Relaxed crystal structures

Zr4Rh7Ge6 (Im-3m), relaxed in r2SCAN:
{"group": "Im-3m", "cell": {"a": 8.153}, "sites": [["Zr", "8c", 0.25, 0.25, 0.25], ["Rh", "2a", 0, 0, 0], ["Rh", "12d", 0.25, 0, 0.5], ["Ge", "12e", 0.3156, 0, 0]]}

Rh2CdGe (I4/mmm), relaxed in r2SCAN:
{"group": "I4/mmm", "cell": {"a": 4.39, "c": 12.479}, "sites": [["Cd", "4e", 0, 0, 0.3763], ["Rh", "4c", 0, 0.5, 0], ["Rh", "4d", 0, 0.5, 0.25], ["Ge", "4e", 0, 0, 0.1269]]}

Rh2MnGe (I4/mmm), relaxed in r2SCAN:
{"group": "I4/mmm", "cell": {"a": 4.236, "c": 12.314}, "sites": [["Mn", "4e", 0, 0, 0.3761], ["Rh", "4c", 0, 0.5, 0], ["Rh", "4d", 0, 0.5, 0.25], ["Ge", "4e", 0, 0, 0.1283]]}
